Relaxed structures from a DFT study of gaseous CuI; name: copper monoiodide

They can include metastable forms and fragments. An ion may have rearranged or come apart. Learned potentials proposed many of the starting structures.

The cation of CuI (1 Cu and 1 I atoms, charge +1, doublet), relaxed in ωB97X-D3(BJ):
2
pbc="F F F"
Cu -0.057 -0.434 -1.137
I 0.057 0.434 1.137

The anion of CuI (1 Cu and 1 I atoms, charge -1, doublet), relaxed in ωB97X-D3(BJ):
2
pbc="F F F"
Cu -0.018 -0.485 -1.161
I 0.018 0.485 1.161
